Monoclinic CoAgInSe3 from first principles

This crystal was derived from MgAgInSe3 (Cm; itself a constructed crystal) by replacing Mg by Co.

HSE06: hybrid DFT (our DFT code), gave the structure
r2SCAN: meta-GGA DFT (our DFT code), relaxed for itself
PBEsol+SOC: plane-wave DFT (VASP), at the HSE06 geometry
MACE-MPA-0: machine-learned potential, relaxed for itself

Computing times, on virtual CPUs of a shared AMD EPYC server
Method | k-points | One run
HSE06 (our DFT code) | 10×7×10 | 5 min on 16 CPUs
HSE06 (VASP) | 4×3×4 | not given
r2SCAN (our DFT code) | 10×7×10 | 4.4 min on 8 CPUs
PBEsol+SOC (VASP) | 10×7×10 | not given
revTPSS (VASP) | 10×7×10 | not given
TASK (VASP) | 10×7×10 | not given
MACE-MPA-0 | n/a | under 1 s on 1 CPU
One run is the wall time to compute the 6-atom cell from scratch, at fixed geometry with those k-points, plus any analysis of its bands, orbitals and charges, which differs between methods. Semilocal runs correct the energies, forces and stresses of HSE06 (VASP) for a coarse k-mesh, and a single run's time leaves them out.

The density of states is a broadened average over interpolated bands, and can be 20% or more from the value at the Fermi level itself. Bulk CoAgInSe3 was computed with parallel spins. At its relaxed geometry under PBEsol, the lower of two antiparallel starts ends about 95 meV per magnetic atom lower, so the moment, gap and stability given are not the ground state's. That test may not hold for HSE06, which finds much larger moments.

The crystal is monoclinic (Cm). Its primitive cell in extended XYZ format, in Å:
6
Lattice="0 4.1765 0 -2.5601 0 5.4315 6.956 -2.0882 -0.0217" pbc="T T T"
Co 0.562 2.088 3.613
Se 4.29 2.088 0.365
Se -1.82 2.088 4.011
Se 1.179 0 2.422
Ag 0.009 0 0.034
In 3.715 0 1.867

Property | Method and value
Band gap (eV) | HSE06 gives 1.04, r2SCAN gives 0.48, PBEsol+SOC gives 0.00
Formation energy (eV/atom) | HSE06 gives −0.612, r2SCAN gives −0.436, MACE-MPA-0 gives −0.257
Spin moment per atom (μB) | HSE06 gives 0.50, r2SCAN gives 0.50, PBEsol+SOC gives 0.48
Volume per atom (Å³) | HSE06 gives 26.26, r2SCAN gives 25.71, MACE-MPA-0 gives 25.70
Bulk modulus (GPa) | MACE-MPA-0 gives 42
Density of states at E_F (states/eV per atom) | PBEsol+SOC gives 0.33

In HSE06 the valence edge is mainly Se p and Ag d; the conduction edge is mainly Se s and In s.

At 0 K, MACE-MPA-0 finds no imaginary vibration in a supercell of 24 atoms.